Relaxed point defects in Ag2ZnSnTeS3 (Cm)

Each is one defect in a periodic cell, named by the atoms that it adds and removes. Nearby atoms may have rearranged, and its site needn't be the most stable one. Unless it was free, the lattice is the bulk crystal's, which may come from another functional.

One S vacancy (Ag16S23Sn8Te8Zn8), relaxed in r2SCAN+rVV10:
63
Lattice="-8.1095 -7.7809 0.0068 8.1095 -7.7809 -0.0068 -0.006 23.3427 12.3787" pbc="T T T"
Ag -3.838 -10.074 0.042
Ag 4.031 -10.084 0.011
Ag -3.838 -5.488 0.042
Ag 4.031 -5.477 0.011
Ag -0.222 -9.305 0.079
Ag -0.222 -6.257 0.079
S -6.017 -5.838 1.441
S 2.092 -1.943 1.434
S 1.984 -9.725 1.451
S 1.984 -5.837 1.451
S 6.098 -5.793 1.492
S -2.012 -1.987 1.499
S -2.067 -9.618 1.754
S -2.067 -5.944 1.754
Zn 1.626 0 2.527
Zn 2.047 -7.781 2.799
Sn -6.182 -3.885 2.937
Zn -1.944 -3.919 2.861
Sn 1.928 -3.896 2.93
Zn 6.165 -3.862 2.854
Sn -2.103 0 2.934
Sn 5.654 0 3.512
S -4.153 0 4.217
S -0.072 -3.839 4.272
S -0.072 3.839 4.272
Te 0.103 0 4.592
Te -3.984 3.926 4.586
Te 4.126 3.855 4.579
Te 0.136 7.781 4.572
Ag 4.223 1.375 5.736
Ag -3.886 6.406 5.743
Ag -4.064 1.586 6.202
Ag 0.012 5.529 6.189
Ag 4.046 6.195 6.195
Ag 0.012 10.033 6.189
Ag 0.134 -2.307 6.301
Ag 0.134 2.307 6.301
S -1.983 1.923 7.641
S 2.27 1.932 7.578
S -5.84 5.849 7.584
S -2.041 5.874 7.639
S 6.127 5.858 7.634
S -2.041 9.688 7.639
S 2.051 5.802 7.705
S 2.051 9.76 7.705
Zn 2.194 3.842 8.998
Zn -1.893 7.781 9.016
Zn 6.234 7.781 9.003
Zn 2.194 11.719 8.998
Sn -2.046 3.906 9.092
Sn -6.032 7.781 9.088
Sn -2.046 11.656 9.092
Sn 2.023 7.781 9.154
S -0.034 7.781 10.443
S 4.044 11.647 10.425
S -4.065 11.696 10.432
S 0.018 15.562 10.372
Te 0.148 11.777 10.732
Te 0.148 19.347 10.732
Te -3.87 15.562 10.772
Te 4.224 15.562 10.776
Ag -0.012 9.487 12.339
Ag -0.012 21.636 12.339

One Zn vacancy (Ag16S24Sn8Te8Zn7), relaxed in r2SCAN+rVV10:
63
Lattice="-8.1095 -7.7809 0.0068 8.1095 -7.7809 -0.0068 -0.006 23.3427 12.3787" pbc="T T T"
Ag -4.116 -10.138 0.027
Ag -0.019 -9.371 0.01
Ag -0.019 -6.191 0.01
Ag -4.116 -5.424 0.027
Ag 0.073 -13.936 0.085
Ag 0.073 -1.626 0.085
S -2.021 -9.75 1.513
S 2.034 -9.671 1.495
S -6.03 -5.87 1.534
S 2.034 -5.89 1.495
S -2.021 -5.812 1.513
S 6.076 -5.807 1.498
S -2.034 -1.974 1.505
S 2.079 -1.91 1.527
Zn 2.135 -7.781 2.846
Sn -6.142 -3.926 2.875
Zn -1.923 -3.889 2.869
Sn 1.967 -3.855 2.868
Zn 6.187 -3.892 2.862
Sn -2.153 -7.781 2.979
Sn -2.011 0 2.975
S 3.886 0 4.175
S -0.046 -3.858 4.281
S -4.101 0 4.26
Te 0.368 0 4.266
S -0.046 3.858 4.281
Te -3.963 3.896 4.59
Te 4.146 3.885 4.583
Te 0.118 7.781 4.559
Ag -0.018 -2.015 6.073
Ag 4.122 1.51 6.105
Ag -0.018 2.015 6.073
Ag -3.988 6.271 6.112
Ag -4.07 1.599 6.191
Ag 0.002 5.509 6.164
Ag 4.04 6.182 6.184
Ag 0.002 10.052 6.164
S 2.057 1.966 7.634
S -6.052 5.815 7.641
S 6.113 5.881 7.647
S -1.997 1.9 7.654
S 2.03 5.82 7.697
S -2.009 5.869 7.679
S -2.009 9.693 7.679
S 2.03 9.742 7.697
Zn 2.131 3.867 9.015
Zn 6.169 7.781 9.034
Zn 2.131 11.694 9.015
Sn -2.039 3.878 9.101
Sn -6.111 7.781 9.09
Zn -1.909 7.781 9.059
Sn -2.039 11.684 9.101
Sn 1.982 7.781 9.169
S -4.087 11.674 10.407
S 4.023 11.669 10.401
S -0.041 15.562 10.415
S -0.059 7.781 10.494
Te 0.134 11.666 10.774
Te -3.922 15.562 10.813
Te 4.169 15.562 10.766
Te 0.134 19.458 10.774
Ag 4.039 13.255 12.374
Ag 4.039 17.869 12.374
